Relaxed point defects in ZrAl4C4 (P-3m1)

Each is one defect in a periodic cell, named by the atoms that it adds and removes. Nearby atoms may have rearranged, and its site needn't be the most stable one. Unless it was free, the lattice is the bulk crystal's, which may come from another functional.

One interstitial Cu atom (Al56C56CuZr14), relaxed in r2SCAN with the lattice free:
127
Lattice="6.6876 5.7916 0 -5.0157 -14.4791 0 -13.3752 -11.5833 -22.0134" pbc="T T T"
Zr -13.382 -21.234 -20.691
Zr -15.047 -18.349 -20.688
Zr -11.702 -18.34 -20.661
Zr -13.369 -15.439 -20.691
Zr -10.038 -15.44 -20.688
Zr -11.695 -12.545 -20.688
Zr -10.029 -9.66 -20.691
C -15.023 -22.189 -19.266
C -13.393 -19.313 -19.28
C -11.7 -16.39 -19.28
C -10.031 -13.514 -19.259
C -11.686 -10.631 -19.28
C -8.381 -10.605 -19.266
C -6.687 -7.749 -19.266
Al -13.466 -17.32 -18.415
Al -9.937 -17.324 -18.415
Al -11.697 -14.476 -18.372
Al -8.364 -14.476 -18.372
Al -10.03 -11.589 -18.372
Al -8.359 -8.688 -18.373
Al -6.689 -5.899 -18.415
Cu -11.702 -18.34 -17.146
C -11.706 -20.256 -16.416
C -10.042 -17.385 -16.416
C -8.397 -14.513 -16.419
C -11.713 -14.429 -16.419
C -9.982 -11.6 -16.419
C -6.672 -11.588 -16.416
C -8.359 -8.688 -16.422
Al -8.364 -16.429 -16.101
Al -10.031 -13.514 -16.096
Al -8.339 -10.614 -16.101
Al -6.7 -7.708 -16.101
Al -13.476 -19.361 -16.004
Al -11.7 -16.294 -16.004
Al -4.916 -4.886 -16.004
Al -8.359 -8.688 -14.273
Al -11.705 -20.265 -14.236
Al -10.034 -17.38 -14.236
Al -8.393 -14.509 -14.227
Al -9.988 -11.598 -14.227
Al -6.681 -11.584 -14.236
Al -5.023 -8.643 -14.227
C -8.364 -16.429 -13.92
C -10.031 -13.514 -13.899
C -6.705 -13.522 -13.917
C -8.339 -10.613 -13.92
C -5.013 -10.599 -13.917
C -6.701 -7.708 -13.92
C -4.999 -4.838 -13.917
Al -8.357 -16.423 -11.998
Al -6.695 -13.518 -11.993
Al -8.348 -10.61 -11.998
Al -5.014 -10.609 -11.993
Al -6.699 -7.717 -11.998
Al -3.343 -7.722 -11.983
Al -5.008 -4.832 -11.993
C -11.704 -20.269 -11.024
C -10.032 -17.377 -11.024
C -8.358 -14.483 -11.019
C -6.684 -11.583 -11.024
C -5.018 -8.686 -11.019
C -3.34 -5.789 -11.019
C -1.671 -2.896 -11.017
Al -6.691 -15.445 -10.008
Al -8.357 -12.544 -10.009
Al -5.015 -12.549 -10.013
Al -3.339 -9.656 -10.009
Al -6.685 -9.649 -10.008
Al -5.02 -6.759 -10.009
Al -3.34 -3.865 -10.008
C -6.687 -15.445 -8.102
C -5.015 -12.549 -8.105
C -6.687 -9.653 -8.102
C -3.343 -9.653 -8.103
C -5.016 -6.757 -8.103
C -1.671 -6.757 -8.103
C -3.343 -3.861 -8.102
Al -6.686 -11.583 -7.746
Al -3.343 -11.584 -7.746
Al -5.014 -8.688 -7.746
Al -1.671 -8.687 -7.746
Al -3.343 -5.792 -7.746
Al -1.671 -2.896 -7.745
Al 0 0 -7.746
Al -6.687 -15.444 -5.921
Al -5.015 -12.549 -5.922
Al -3.343 -9.653 -5.921
Al -1.671 -6.757 -5.921
Al -3.343 -3.861 -5.921
Al 0.001 -3.861 -5.921
Al 1.672 -0.965 -5.921
C -3.343 -11.584 -5.614
C -5.015 -8.688 -5.615
C -1.671 -8.688 -5.615
C -3.343 -5.792 -5.615
C 0.001 -5.792 -5.614
C -1.671 -2.896 -5.614
C 0.001 0 -5.614
Al -3.342 -11.583 -3.678
Al -1.671 -8.687 -3.679
Al -3.343 -5.792 -3.679
Al 0 -5.792 -3.678
Al -1.671 -2.896 -3.678
Al 1.673 -2.896 -3.679
Al 0.001 -0.001 -3.678
C -5.015 -12.549 -2.78
C -3.344 -9.654 -2.786
C 0 -9.652 -2.785
C -1.67 -6.757 -2.786
C 0.002 -3.861 -2.785
C 1.672 -0.964 -2.786
C 3.344 1.93 -2.785
Zr -1.673 -10.619 -1.385
Zr 0.002 -7.722 -1.384
Zr -1.67 -4.828 -1.385
Zr 1.672 -4.828 -1.384
Zr 0.001 -1.929 -1.385
Zr 3.345 -1.931 -1.385
Zr 1.672 0.966 -1.384
C -3.343 -11.581 -0.018
C -1.672 -8.687 -0.026
C -0.001 -5.793 -0.018
C 1.674 -2.895 -0.026
C 0.003 -0.001 -0.018
C 3.345 -0.002 -0.026
C 5.017 2.896 -0.024
